Relaxed point defects in AsS2BrZn4 (I-4)

Each is one defect in a periodic cell, named by the atoms that it adds and removes. Nearby atoms may have rearranged, and its site needn't be the most stable one. Unless it was free, the lattice is the bulk crystal's, which may come from another functional.

One interstitial S atom (As6Br6S13Zn24, charge -1, atomic moments summing to 0.7 μB), loosely relaxed in r2SCAN:
49
Lattice="2.809 -8.4269 -5.5607 2.809 8.4269 -5.5607 8.4269 -2.809 5.5607" pbc="T T T"
S 6.037 -2.637 -8.237
Zn 4.444 -3.88 -6.929
Zn 4.362 1.607 -6.82
Zn 7.045 -1.32 -6.702
S 5.551 -5.591 -5.604
As 2.855 -2.762 -5.551
S 11.26 -0.024 -5.559
As 8.451 -2.791 -5.519
S 5.628 0.081 -5.525
Zn 3.991 -6.926 -4.419
Zn 7.119 -4.378 -4.355
Zn 12.723 -4.797 -4.265
Zn 9.752 -1.27 -4.266
Zn 4.113 -1.242 -4.276
Zn 7.222 1.269 -4.295
Zn 4.093 4.439 -4.348
Br 5.553 2.793 -2.872
Br 5.701 -8.315 -2.828
S 2.846 -5.648 -2.819
S 8.401 -5.555 -2.805
Br 5.654 -2.785 -2.785
Br 11.278 -2.798 -2.776
S 8.452 -0.029 -2.804
S 2.877 -0.046 -2.746
Zn 6.992 4.465 -1.491
Zn 7.238 -6.856 -1.268
Zn 4.091 -4.379 -1.299
Zn 9.702 -4.359 -1.284
Zn 1.512 -1.261 -1.274
Zn 9.648 1.291 -1.292
Zn 7.216 -1.213 -1.218
Zn 4.035 1.269 -1.213
Zn 9.47 -10.269 -1.088
S 8.318 2.962 -0.442
S 2.856 -2.793 -0.082
As 5.652 -5.616 -0.017
S 8.463 -2.795 -0.027
As 11.224 0.047 -0.011
As 5.684 0.102 0.006
As 11.121 5.367 0.149
Zn 4.39 -1.489 1.142
Zn 10.059 -7.197 1.189
Zn 6.891 -4.015 1.208
Zn 6.97 1.711 1.202
Zn 10.032 -1.58 1.271
S 9.025 1.63 2.126
Br 8.464 -5.618 2.69
S 5.541 -2.789 2.665
Br 8.486 -0.875 3.149

One interstitial As atom (As7Br6S12Zn24, charge +1), loosely relaxed in r2SCAN:
49
Lattice="2.809 -8.4269 -5.5607 2.809 8.4269 -5.5607 8.4269 -2.809 5.5607" pbc="T T T"
As 5.613 -0.043 -11.038
Br 8.429 0.008 -8.281
S 5.862 -2.759 -8.077
Zn 4.839 1.138 -7.101
Zn 4.52 -4.04 -6.699
Zn 7.089 -1.568 -6.559
S 5.679 -5.648 -5.491
As 8.57 -3.026 -5.472
As 2.874 -2.839 -5.542
S 11.247 -0.031 -5.5
As 8.421 2.813 -5.452
S 5.677 -0.055 -5.423
Zn 9.814 -1.418 -4.368
Zn 4.095 -6.864 -4.325
Zn 4.04 4.545 -4.312
Zn 7.226 -4.49 -4.213
Zn 4.024 -1.283 -4.215
Zn 7.221 1.236 -4.205
Zn 13.035 -4.341 -4.011
Br 5.378 2.815 -3.034
S 8.443 -0.289 -2.947
S 2.807 0.072 -2.79
S 2.853 -5.601 -2.732
Br 5.634 -2.84 -2.749
S 8.396 -5.693 -2.615
Br 11.317 -2.718 -2.579
Zn 9.856 1.143 -1.876
Zn 7.097 4.487 -1.557
Zn 1.567 -1.194 -1.259
Zn 4.109 1.32 -1.292
Zn 4.102 -4.344 -1.179
Zn 7.233 -1.253 -1.213
S 8.151 2.554 -1.232
Zn 9.604 -10.085 -1.132
Zn 7.119 -6.93 -1.134
Zn 9.639 -4.441 -1.113
S 2.793 -2.772 -0.045
S 8.456 -2.8 0.039
As 5.652 0.05 -0.044
As 10.602 0.565 0.309
As 8.865 2.274 0.848
Zn 4.336 -1.476 1.145
Zn 10.038 -7.23 1.207
Zn 6.859 -3.987 1.27
Zn 9.854 -1.475 1.36
Zn 6.796 1.294 1.6
Br 8.591 -5.581 2.646
S 5.625 -2.643 2.69
Br 8.441 -0.186 3.137

One interstitial As atom (As7Br6S12Zn24, charge +3), relaxed in r2SCAN:
49
Lattice="2.809 -8.4269 -5.5607 2.809 8.4269 -5.5607 8.4269 -2.809 5.5607" pbc="T T T"
S 5.681 -2.788 -8.295
S 5.591 2.81 -8.302
Zn 4.449 1.415 -6.875
Zn 4.442 -4.048 -6.796
Zn 6.915 -1.503 -6.778
As 2.849 -2.812 -5.602
S 5.604 -5.612 -5.519
As 8.391 -2.851 -5.51
S 5.63 0.003 -5.496
As 2.855 2.821 -5.471
As 8.389 2.817 -5.52
Zn 9.739 -1.314 -4.383
Zn 4.049 -6.856 -4.284
Zn 4.096 -1.305 -4.296
Zn 7.159 1.282 -4.283
Zn 4.134 4.514 -4.273
Zn 9.271 -6.65 -4.222
Zn 7.057 -4.319 -4.239
Zn 12.885 -4.319 -4.205
Br 5.622 -8.418 -2.777
S 8.485 -0.043 -2.786
Br 5.573 2.821 -2.79
S 8.416 5.599 -2.765
Br 5.596 -2.77 -2.728
Br 11.25 -2.783 -2.742
S 2.911 -0.05 -2.726
S 8.253 -5.509 -2.626
Zn 10.432 0.863 -2.001
Zn 7.035 4.404 -1.371
Zn 7.13 -1.323 -1.26
Zn 9.569 -10.062 -1.168
Zn 7.087 -6.921 -1.181
Zn 4.023 -4.379 -1.212
Zn 9.677 -4.365 -1.203
Zn 1.61 -1.216 -1.184
Zn 4.049 1.334 -1.236
As 11.236 -11.22 -0.004
S 8.431 -8.418 0.011
S 2.843 -2.774 0.007
S 8.429 -2.797 0.032
As 5.603 0.027 0.012
As 8.74 0.608 0.13
S 8.335 2.841 0.239
Zn 10.086 -7.231 1.158
Zn 6.82 -4.027 1.229
Zn 10.075 -1.79 1.3
Zn 4.356 -1.542 1.31
Br 8.538 -5.55 2.696
Br 8.518 -0.041 2.769

One interstitial As atom (As7Br6S12Zn24, charge -1), loosely relaxed in r2SCAN:
49
Lattice="2.809 -8.4269 -5.5607 2.809 8.4269 -5.5607 8.4269 -2.809 5.5607" pbc="T T T"
Br 8.409 0.027 -8.247
S 5.891 -2.819 -8.132
Zn 4.444 -4.063 -6.824
Zn 4.538 1.507 -6.729
Zn 7.036 -1.573 -6.579
As 2.858 -2.829 -5.605
As 2.917 2.757 -5.599
S 5.613 -5.625 -5.511
As 13.994 -2.89 -5.474
S 11.251 -0.009 -5.456
As 8.542 -2.936 -5.411
S 5.696 -0.053 -5.446
As 8.369 2.819 -5.369
Zn 4.047 -6.899 -4.338
Zn 4.036 -1.252 -4.297
Zn 4.003 4.431 -4.34
Zn 9.378 -6.753 -4.193
Zn 7.124 -4.407 -4.224
Zn 9.8 -1.347 -4.22
Zn 7.172 1.219 -4.128
Zn 12.919 -4.4 -3.997
Br 5.462 2.803 -2.851
S 8.388 -0.209 -2.761
S 2.794 -0.008 -2.775
S 2.893 -5.656 -2.749
Br 5.569 -2.836 -2.726
S 8.238 -5.608 -2.566
Br 11.281 -2.778 -2.619
Zn 6.997 4.517 -1.539
Zn 1.497 -1.259 -1.275
Zn 3.991 1.3 -1.299
S 8.71 3.136 -1.307
Zn 9.632 -10.032 -1.163
Zn 4.045 -4.396 -1.164
Zn 9.629 -4.367 -1.157
Zn 9.595 0.984 -1.211
Zn 7.128 -1.274 -1.138
Zn 7.077 -6.915 -1.042
S 2.778 -2.785 -0.015
As 5.55 0.098 -0.043
S 8.401 -2.79 0.084
As 8.726 2.288 0.798
Zn 4.251 -1.419 1.156
Zn 10.091 -7.198 1.268
Zn 10.001 -1.509 1.272
Zn 6.827 -3.991 1.371
Br 8.699 -5.564 2.605
S 5.555 -2.534 2.678
Br 8.519 -0.161 2.97

One interstitial As atom (As7Br6S12Zn24, charge -3), loosely relaxed in r2SCAN:
49
Lattice="2.809 -8.4269 -5.5607 2.809 8.4269 -5.5607 8.4269 -2.809 5.5607" pbc="T T T"
S 6.252 -2.836 -8.183
Zn 4.52 -3.973 -7.062
Zn 4.548 1.523 -7.066
Zn 7.07 -1.407 -6.645
Zn 12.091 -2.046 -6.426
As 3.051 2.854 -5.893
As 2.92 -2.756 -5.664
S 5.639 -5.611 -5.578
S 5.647 0.064 -5.567
As 8.484 -2.8 -5.41
S 11.076 -0.058 -5.425
Zn 3.885 -6.999 -4.718
Zn 4.176 4.428 -4.502
Zn 3.944 -1.099 -4.352
Zn 7.203 -4.467 -4.329
Zn 7.212 1.294 -4.299
Zn 9.671 -1.288 -4.06
S 2.952 -5.655 -3.026
Br 5.538 2.75 -2.958
Br 5.697 -8.382 -2.776
Br 11.275 -2.822 -2.766
Br 5.62 -2.725 -2.831
S 2.672 0.141 -2.85
S 8.433 -5.607 -2.725
S 8.369 0.025 -2.721
Zn 6.917 4.493 -1.525
Br 11.09 -9.017 -1.399
Zn 4.105 -4.37 -1.423
Zn 1.398 -1.211 -1.37
Zn 3.98 1.267 -1.304
Zn 7.176 -6.913 -1.243
Zn 9.693 -4.289 -1.234
Zn 7.115 -1.192 -1.188
Zn 9.567 1.29 -1.078
S 8.11 2.953 -0.462
S 2.887 -2.743 -0.231
As 5.62 -5.575 -0.047
S 8.47 -2.677 0.005
As 5.578 0.142 -0.009
As 11 5.077 0.23
Zn 10.078 -7.244 0.993
Zn 4.344 -1.486 1.119
Zn 10.173 3.066 1.142
Zn 6.905 -3.987 1.189
Zn 10.002 -1.108 1.196
Zn 6.982 1.642 1.253
As 9.171 1.058 1.906
Br 8.46 -5.561 2.559
S 5.532 -2.759 2.652

One interstitial As atom (As7Br6S12Zn24, charge +2, atomic moments summing to 0.6 μB), loosely relaxed in r2SCAN:
49
Lattice="2.809 -8.4269 -5.5607 2.809 8.4269 -5.5607 8.4269 -2.809 5.5607" pbc="T T T"
Br 8.423 -0.004 -8.284
S 5.649 2.818 -8.291
S 5.851 -2.796 -8.086
Zn 4.796 1.171 -7.073
Zn 4.522 -4.066 -6.674
Zn 7.043 -1.538 -6.567
S 5.649 -5.677 -5.462
As 8.51 -3.01 -5.46
As 14.004 -2.874 -5.51
As 2.89 -2.845 -5.542
S 11.236 -0.037 -5.515
As 8.427 2.821 -5.47
S 5.643 -0.039 -5.412
Zn 9.772 -1.381 -4.384
Zn 4.06 -6.908 -4.301
Zn 4.078 4.544 -4.315
Zn 7.18 -4.488 -4.193
Zn 4.016 -1.293 -4.194
Zn 7.206 1.258 -4.236
Zn 13.051 -4.276 -3.919
Br 5.423 2.814 -2.977
S 8.409 -0.247 -2.93
S 2.807 0.074 -2.767
Br 5.635 -2.837 -2.733
S 8.418 -5.667 -2.619
Br 11.304 -2.746 -2.599
Zn 9.937 1.078 -1.934
Zn 6.962 4.452 -1.58
Zn 1.558 -1.217 -1.263
Zn 4.078 1.319 -1.258
Zn 4.094 -4.344 -1.188
Zn 7.232 -1.289 -1.216
S 8.524 2.825 -1.231
Zn 9.536 -10.124 -1.141
Zn 7.13 -6.918 -1.144
Zn 9.653 -4.433 -1.085
As 5.682 0.066 -0.071
S 2.807 -2.758 -0.042
S 8.46 -2.793 0.058
As 10.665 0.512 0.264
As 8.931 2.186 0.787
Zn 4.345 -1.449 1.149
Zn 10.06 -7.258 1.177
Zn 6.855 -3.988 1.274
Zn 9.858 -1.487 1.385
Zn 6.747 1.281 1.63
Br 8.658 -5.604 2.597
S 5.559 -2.674 2.685
Br 8.389 -0.161 3.104

One interstitial As atom (As7Br6S12Zn24, charge -2, atomic moments summing to 0.6 μB), loosely relaxed in r2SCAN:
49
Lattice="2.809 -8.4269 -5.5607 2.809 8.4269 -5.5607 8.4269 -2.809 5.5607" pbc="T T T"
S 6.145 -2.779 -8.217
Zn 4.569 -3.956 -6.957
Zn 4.497 1.569 -7.028
Zn 7.067 -1.399 -6.675
Zn 12.093 -1.996 -6.458
As 2.985 2.888 -5.827
As 2.907 -2.756 -5.655
S 5.624 0.067 -5.587
S 5.646 -5.623 -5.548
As 8.494 -2.832 -5.471
S 11.094 -0.041 -5.46
Zn 3.918 -7 -4.608
Zn 4.165 4.448 -4.471
Zn 7.195 1.296 -4.352
Zn 7.219 -4.462 -4.324
Zn 3.948 -1.107 -4.347
Zn 9.677 -1.303 -4.136
S 2.915 -5.629 -2.992
Br 5.63 -2.731 -2.855
Br 5.569 2.784 -2.926
Br 5.691 -8.365 -2.8
S 8.464 -5.62 -2.751
Br 11.259 -2.794 -2.758
S 8.365 0.008 -2.793
S 2.677 0.131 -2.846
Br 11.14 -9.008 -1.458
Zn 7.033 4.417 -1.464
Zn 4.095 -4.341 -1.413
Zn 9.68 1.306 -1.355
Zn 7.188 -6.887 -1.261
Zn 1.408 -1.187 -1.335
Zn 3.981 1.267 -1.303
Zn 9.694 -4.299 -1.25
Zn 7.131 -1.208 -1.223
S 8.256 2.845 -0.386
S 2.867 -2.735 -0.205
As 5.617 -5.566 -0.069
S 8.47 -2.693 -0.017
As 5.577 0.1 -0.04
As 10.998 5.144 0.235
Zn 10.063 -7.229 1.015
Zn 4.341 -1.496 1.138
Zn 6.892 -3.975 1.158
Zn 9.96 -1.178 1.191
Zn 10.038 3.2 1.246
Zn 6.964 1.543 1.257
As 9.111 0.929 2.049
Br 8.437 -5.562 2.575
S 5.545 -2.78 2.661

One interstitial Zn atom (As6Br6S12Zn25, charge +2), relaxed in r2SCAN:
49
Lattice="2.809 -8.4269 -5.5607 2.809 8.4269 -5.5607 8.4269 -2.809 5.5607" pbc="T T T"
As 5.605 -0.004 -11.094
S 5.622 -2.791 -8.313
S 5.618 2.822 -8.326
Zn 6.868 -1.505 -6.83
Zn 4.385 1.569 -6.806
Zn 4.47 -3.913 -6.662
As 8.418 -2.76 -5.57
S 5.613 0.012 -5.563
As 2.816 2.823 -5.565
As 8.378 2.794 -5.585
S 5.563 5.612 -5.565
S 5.618 -5.59 -5.517
As 2.779 -2.786 -5.485
S 11.199 0.054 -5.505
Zn 4.023 -6.833 -4.31
Zn 12.78 -4.359 -4.262
Zn 7.181 -4.322 -4.311
Zn 4.082 -1.207 -4.312
Zn 9.672 -1.229 -4.292
Zn 7.165 1.228 -4.323
Zn 4.027 4.382 -4.282
Br 5.62 -8.384 -2.799
S 8.398 -5.589 -2.773
Br 5.609 -2.792 -2.788
Br 11.208 -2.791 -2.774
S 8.433 0.024 -2.78
Br 5.609 2.81 -2.75
Br 11.213 2.821 -2.751
S 2.843 -0.026 -2.725
Zn 9.787 -4.42 -1.359
Zn 7.121 -1.257 -1.423
Zn 3.975 1.39 -1.313
Zn 7.17 -6.857 -1.236
Zn 4.019 -4.348 -1.235
Zn 1.52 -1.258 -1.241
Zn 9.656 1.247 -1.228
Zn 7.13 4.328 -1.175
Zn 9.582 -9.985 -1.059
As 5.584 0.027 -0.04
S 8.439 2.827 0.004
S 8.387 -2.767 0.076
Zn 10.14 -1.622 1.23
Zn 4.167 -1.511 1.234
Zn 6.82 1.701 1.207
Zn 9.962 -7.18 1.302
Zn 6.869 -4.228 1.294
Zn 6.978 -1.349 1.371
S 5.617 -2.747 2.759
Br 8.393 0.056 2.835

One interstitial Zn atom (As6Br6S12Zn25, charge +1, atomic moments summing to 0.6 μB), relaxed in r2SCAN:
49
Lattice="2.809 -8.4269 -5.5607 2.809 8.4269 -5.5607 8.4269 -2.809 5.5607" pbc="T T T"
S 5.657 -2.736 -8.327
S 5.605 2.816 -8.338
Zn 6.862 -1.5 -6.785
Zn 4.369 1.573 -6.805
Zn 4.503 -3.902 -6.684
As 14.014 -2.797 -5.577
S 11.229 0.01 -5.552
As 8.392 2.795 -5.591
S 5.56 5.615 -5.581
S 5.634 -5.581 -5.489
As 2.827 -2.756 -5.486
As 8.39 -2.773 -5.518
S 5.602 0.032 -5.542
Zn 4.014 -6.83 -4.337
Zn 7.19 -4.351 -4.253
Zn 12.774 -4.336 -4.283
Zn 4.052 -1.16 -4.273
Zn 9.687 -1.23 -4.301
Zn 7.17 1.24 -4.316
Zn 4.008 4.391 -4.299
Br 5.607 -8.399 -2.803
S 8.429 -5.646 -2.768
Br 5.59 -2.791 -2.771
Br 11.229 -2.784 -2.782
S 8.43 0.018 -2.78
Br 5.568 2.793 -2.769
Br 11.205 2.817 -2.784
S 8.304 5.551 -2.776
S 2.779 0.03 -2.737
Zn 7.153 -1.287 -1.373
Zn 9.748 -4.42 -1.316
Zn 1.508 -1.26 -1.263
Zn 3.973 1.356 -1.27
Zn 9.585 -10.022 -1.209
Zn 7.174 -6.886 -1.242
Zn 4.02 -4.355 -1.249
Zn 9.648 1.261 -1.233
Zn 7.064 4.306 -1.178
S 8.423 -2.854 -0.049
As 5.593 0.005 -0.033
As 11.215 0.006 -0.001
S 8.424 2.829 0.009
Zn 9.993 -7.185 1.235
Zn 9.999 -1.579 1.233
Zn 4.211 -1.544 1.243
Zn 6.876 1.626 1.238
Zn 6.859 -4.163 1.27
Zn 7.068 -1.316 1.497
Br 8.582 0.301 2.941

Br in place of one S atom (As6Br7S11Zn24, charge +1), relaxed in r2SCAN:
48
Lattice="2.809 -8.4269 -5.5607 2.809 8.4269 -5.5607 8.4269 -2.809 5.5607" pbc="T T T"
S 5.615 -2.846 -8.371
Zn 7.056 -1.734 -7.003
Zn 4.182 1.721 -7.026
Zn 4.382 -4.09 -6.824
S 5.62 -5.617 -5.564
As 14.021 -2.809 -5.559
Br 5.622 0.008 -5.56
As 8.458 -2.832 -5.512
As 2.788 2.799 -5.514
Zn 4.048 -6.855 -4.349
Zn 7.167 -4.398 -4.315
Zn 12.792 -4.379 -4.321
Zn 9.683 -1.202 -4.326
Zn 4.084 4.373 -4.343
Zn 3.897 -1.436 -4.121
Zn 7.349 1.432 -4.107
Br 5.597 -8.425 -2.801
S 2.826 -5.582 -2.82
S 8.421 -5.621 -2.776
Br 5.611 -2.806 -2.779
Br 11.22 -2.795 -2.8
Br 5.628 2.821 -2.768
Br 11.23 2.8 -2.787
S 8.423 5.605 -2.782
S 2.796 0.002 -2.742
S 8.46 -0.016 -2.736
Zn 9.665 -9.988 -1.268
Zn 7.185 -6.883 -1.254
Zn 9.64 -4.352 -1.251
Zn 4.024 -4.355 -1.235
Zn 1.535 -1.261 -1.231
Zn 7.174 -1.251 -1.223
Zn 4.059 1.247 -1.225
Zn 9.677 1.263 -1.205
Zn 7.218 4.367 -1.223
As 11.22 -5.635 -0.062
S 8.42 -8.429 -0.02
As 5.635 -5.587 -0.036
S 2.806 -2.799 0.001
S 8.426 -2.806 0.002
As 5.62 0.003 0.015
S 8.428 2.805 0.021
Zn 9.962 -7.172 1.207
Zn 4.377 -1.575 1.243
Zn 6.878 -4.041 1.253
Zn 9.967 -1.596 1.261
Zn 6.871 1.569 1.263
Br 8.429 -0.002 2.773

Br in place of one As atom (As5Br7S12Zn24, charge +2), relaxed in r2SCAN:
48
Lattice="2.809 -8.4269 -5.5607 2.809 8.4269 -5.5607 8.4269 -2.809 5.5607" pbc="T T T"
S 5.643 -2.793 -8.348
S 5.602 2.78 -8.337
Zn 4.372 -4.023 -6.79
Zn 6.836 -1.531 -6.772
Zn 4.374 1.539 -6.767
S 5.626 -5.615 -5.602
As 8.403 -2.806 -5.575
Br 14.037 -2.813 -5.553
S 5.609 0.008 -5.534
S 11.235 0.01 -5.529
As 8.418 2.8 -5.544
S 5.617 5.604 -5.523
Zn 7.168 -4.362 -4.305
Zn 4.066 -1.235 -4.296
Zn 9.623 -1.233 -4.33
Zn 7.172 1.236 -4.303
Zn 4.058 4.332 -4.295
Zn 4.291 -6.693 -4.122
Zn 12.551 -4.543 -4.098
Br 5.574 -8.415 -2.828
S 8.423 -5.62 -2.788
Br 5.592 -2.815 -2.788
Br 11.28 -2.791 -2.838
S 2.791 0.022 -2.762
S 8.431 -0.001 -2.78
Br 5.609 2.814 -2.783
S 8.455 5.587 -2.77
Zn 9.506 -9.749 -1.452
Zn 1.741 -1.49 -1.454
Zn 4.073 -4.373 -1.253
Zn 9.653 -4.382 -1.253
Zn 7.188 -1.268 -1.274
Zn 4.089 1.243 -1.251
Zn 9.67 1.218 -1.25
Zn 7.126 4.364 -1.273
Zn 7.191 -6.831 -1.233
As 11.232 -5.592 0.005
S 8.437 -2.81 -0.029
As 5.634 -0.018 -0.014
As 11.223 -0.01 0.007
S 8.42 2.815 -0.04
Zn 10.02 -7.18 1.236
Zn 6.887 -4.034 1.192
Zn 4.399 -1.569 1.239
Zn 9.969 -1.587 1.22
Zn 6.824 1.591 1.214
Br 8.437 -5.564 2.808
Br 8.414 -0.023 2.808

Br in place of one As atom (As5Br7S12Zn24, charge +1, atomic moments summing to 0.6 μB), relaxed in r2SCAN:
48
Lattice="2.809 -8.4269 -5.5607 2.809 8.4269 -5.5607 8.4269 -2.809 5.5607" pbc="T T T"
S 5.644 -2.784 -8.355
Br 8.417 -0.016 -8.359
S 5.592 2.789 -8.336
Zn 4.381 -4.023 -6.806
Zn 6.845 -1.538 -6.777
Zn 4.371 1.545 -6.771
S 5.634 -5.606 -5.611
As 2.808 -2.789 -5.56
As 8.416 -2.8 -5.563
Br 14.04 -2.806 -5.555
As 8.42 2.802 -5.553
S 5.612 0.006 -5.543
S 11.238 0.012 -5.529
S 5.615 5.59 -5.517
Zn 7.17 -4.36 -4.307
Zn 4.068 -1.236 -4.299
Zn 9.649 -1.23 -4.319
Zn 7.171 1.241 -4.307
Zn 4.059 4.331 -4.286
Zn 4.3 -6.702 -4.116
Zn 12.568 -4.512 -4.133
S 8.426 -5.623 -2.792
Br 5.594 -2.817 -2.787
Br 11.258 -2.787 -2.817
S 2.793 0.021 -2.773
S 8.419 -0.006 -2.782
Br 5.612 2.806 -2.793
S 8.436 5.578 -2.787
Zn 9.516 -9.788 -1.437
Zn 1.721 -1.458 -1.409
Zn 9.658 -4.379 -1.259
Zn 7.185 -1.264 -1.261
Zn 9.667 1.225 -1.261
Zn 4.083 1.251 -1.263
Zn 7.129 4.365 -1.276
Zn 7.201 -6.836 -1.231
Zn 4.056 -4.379 -1.248
S 8.435 -2.813 -0.024
As 5.619 -0.017 -0.012
As 11.219 -0.004 0.005
S 8.409 2.81 -0.048
Zn 10.006 -7.173 1.242
Zn 6.888 -4.045 1.203
Zn 4.377 -1.569 1.242
Zn 9.963 -1.575 1.227
Zn 6.838 1.577 1.221
Br 8.428 -5.574 2.803
Br 8.416 -0.012 2.795

Br in place of one Zn atom (As6Br7S12Zn23, charge +1), relaxed in r2SCAN:
48
Lattice="2.809 -8.4269 -5.5607 2.809 8.4269 -5.5607 8.4269 -2.809 5.5607" pbc="T T T"
S 5.671 -2.697 -8.342
Br 8.559 -0.141 -8.266
S 5.23 2.851 -8.083
Zn 4.415 -3.973 -6.86
Zn 6.949 -1.511 -6.786
Zn 4.259 1.418 -6.581
S 5.891 -5.461 -5.848
As 2.826 -2.86 -5.509
As 8.451 -2.833 -5.53
S 5.647 -0.047 -5.477
S 11.227 0 -5.544
As 2.766 2.848 -5.439
Br 3.782 -6.599 -4.588
Zn 7.231 -4.401 -4.259
Zn 4.104 -1.319 -4.258
Zn 9.689 -1.242 -4.294
Zn 7.234 1.223 -4.293
Zn 4.079 4.425 -4.269
Zn 12.738 -4.325 -4.202
S 8.464 -5.663 -2.763
Br 5.629 -2.886 -2.769
S 2.857 -0.009 -2.77
Br 5.71 2.842 -2.846
Br 11.232 -2.821 -2.727
S 8.48 -0.008 -2.749
Zn 9.58 -9.875 -1.378
Zn 7.147 -6.934 -1.305
Zn 4.214 1.24 -1.35
Zn 7.195 4.381 -1.262
Zn 3.996 -4.423 -1.21
Zn 9.677 -4.436 -1.201
Zn 1.704 -1.255 -1.224
Zn 7.232 -1.275 -1.24
Zn 9.687 1.262 -1.221
As 5.623 -5.653 -0.038
S 2.838 -2.794 0.042
S 8.459 -2.836 -0.003
As 5.674 -0.015 -0.01
S 8.476 2.86 0.009
Zn 6.863 -4.061 1.191
Zn 6.897 1.586 1.218
Zn 9.89 -7.149 1.291
Zn 9.961 -1.611 1.289
Zn 4.39 -1.518 1.285
S 5.638 -2.841 2.746
Br 8.4 -5.497 2.847
Br 8.436 0.017 2.795
As 8.309 -2.838 5.412

Br in place of one Zn atom (As6Br7S12Zn23, charge -1), loosely relaxed in r2SCAN:
48
Lattice="2.809 -8.4269 -5.5607 2.809 8.4269 -5.5607 8.4269 -2.809 5.5607" pbc="T T T"
S 5.652 -2.712 -8.366
S 5.336 3.31 -7.901
Zn 6.945 -1.456 -6.858
Zn 4.56 -4.023 -6.765
Zn 4.36 1.679 -6.671
S 5.722 -5.609 -5.661
As 2.875 -2.826 -5.602
As 8.433 -2.776 -5.561
S 5.647 0.052 -5.577
S 5.669 5.704 -5.421
Zn 12.681 -4.541 -4.373
Zn 7.222 -4.443 -4.421
Zn 4.103 -1.242 -4.356
Zn 9.757 -1.255 -4.331
Zn 7.235 1.253 -4.335
Zn 4.039 4.432 -4.338
Br 3.112 -7.229 -4.211
Br 5.655 2.828 -2.87
S 8.47 -5.611 -2.794
Br 5.663 -2.782 -2.804
Br 11.257 -2.815 -2.8
S 2.881 -0.007 -2.797
S 8.479 -0.024 -2.808
S 8.395 5.565 -2.839
Br 5.832 -8.466 -2.679
Zn 9.576 -9.979 -1.366
Zn 7.257 -6.9 -1.266
Zn 9.736 -4.37 -1.277
Zn 1.747 -1.308 -1.276
Zn 7.237 -1.286 -1.274
Zn 9.662 1.248 -1.266
Zn 4.117 1.306 -1.266
Zn 7.126 4.369 -1.287
Zn 4.175 -4.239 -1.127
As 11.03 5.288 -0.336
As 5.643 -0.044 -0.06
S 8.308 2.739 -0.054
S 8.515 -8.432 0.016
As 5.707 -5.63 -0.011
S 8.467 -2.834 -0.002
As 11.126 0.019 0.115
Zn 10.163 -7.265 1.226
Zn 6.815 1.506 1.246
Zn 6.925 -4.079 1.268
Zn 9.93 -1.583 1.329
Zn 4.385 -1.465 1.329
Br 8.372 -5.544 2.801
Br 8.375 -0.017 2.822

Br in place of one Zn atom (As6Br7S12Zn23, charge -3), loosely relaxed in r2SCAN:
48
Lattice="2.809 -8.4269 -5.5607 2.809 8.4269 -5.5607 8.4269 -2.809 5.5607" pbc="T T T"
Br 5.911 0.381 -9.916
S 5.628 -2.681 -8.442
Zn 6.919 -1.444 -6.893
Zn 4.527 -3.953 -6.832
Zn 4.442 1.754 -6.776
S 5.637 -5.537 -5.601
S 5.662 0.08 -5.556
As 2.881 -2.811 -5.536
As 8.361 -2.735 -5.481
Zn 7.156 -4.4 -4.319
Zn 4.149 -1.214 -4.326
Zn 9.768 -1.242 -4.26
Zn 7.263 1.276 -4.319
Zn 4.021 4.458 -4.346
Br 11.378 2.009 -2.921
S 7.956 5.809 -2.857
S 3.006 0.092 -2.771
Br 5.636 2.891 -2.842
S 8.45 -5.549 -2.688
Br 5.639 -2.753 -2.707
Br 11.169 -2.723 -2.682
S 8.381 -0.049 -2.744
Br 5.778 -8.218 -2.492
S 3.124 -5.575 -2.528
Zn 9.536 -10.042 -1.357
Zn 1.697 -1.177 -1.332
Zn 7.155 -1.264 -1.163
Zn 9.64 1.227 -1.239
Zn 4.128 1.461 -1.231
Zn 7.076 4.442 -1.226
Zn 9.7 -4.287 -1.139
Zn 7.318 -6.829 -1.038
Zn 4.165 -4.289 -1.014
S 8.616 -8.51 0.039
S 2.771 -2.671 0.021
As 5.603 0.093 0.021
S 8.32 2.811 -0.016
S 8.399 -2.776 0.113
As 11.187 0.003 0.093
As 5.801 -5.488 0.242
Zn 10.257 4.035 0.628
Zn 10.389 -7.417 1.331
Zn 9.976 -1.581 1.348
Zn 4.108 -1.229 1.291
Zn 6.848 1.618 1.33
Zn 6.897 -3.971 1.725
Br 8.452 0.108 2.79
As 7.877 -3.625 3.882

Br in place of one Zn atom (As6Br7S12Zn23, charge -2, atomic moments summing to 0.7 μB), loosely relaxed in r2SCAN:
48
Lattice="2.809 -8.4269 -5.5607 2.809 8.4269 -5.5607 8.4269 -2.809 5.5607" pbc="T T T"
Br 5.689 0.571 -10.028
S 5.661 -2.652 -8.437
Zn 6.954 -1.405 -6.882
Zn 4.533 -3.956 -6.828
Zn 4.422 1.748 -6.77
S 5.638 -5.554 -5.623
As 2.882 -2.813 -5.554
S 5.665 0.09 -5.577
As 8.36 -2.743 -5.495
Zn 4.173 -1.224 -4.359
Zn 4.038 4.456 -4.354
Zn 7.141 -4.405 -4.329
Zn 9.746 -1.254 -4.263
Zn 7.25 1.265 -4.312
Br 11.278 2.214 -2.948
S 3.049 0.101 -2.807
Br 5.643 2.903 -2.839
S 8.1 5.754 -2.82
S 8.422 -5.558 -2.692
Br 5.656 -2.756 -2.712
S 8.381 -0.057 -2.738
Br 5.714 -8.256 -2.631
Br 11.125 -2.724 -2.65
S 3.02 -5.506 -2.54
Zn 9.593 -9.966 -1.386
Zn 1.859 -1.239 -1.397
Zn 9.591 1.225 -1.222
Zn 4.161 1.443 -1.213
Zn 7.081 4.425 -1.21
Zn 7.253 -6.851 -1.089
Zn 4.188 -4.303 -1.053
Zn 9.691 -4.315 -1.148
Zn 7.188 -1.29 -1.137
S 8.562 -8.483 0.03
S 2.822 -2.704 0.041
As 5.627 0.059 0.029
S 8.299 2.802 0.011
As 11.18 0.034 0.074
As 5.777 -5.514 0.217
S 8.424 -2.811 0.168
Zn 10.208 3.947 0.804
Zn 10.303 -7.364 1.299
Zn 10.01 -1.566 1.334
Zn 4.189 -1.304 1.306
Zn 6.82 1.606 1.347
Zn 6.946 -3.997 1.678
Br 8.434 0.047 2.815
As 8.014 -3.615 4.155
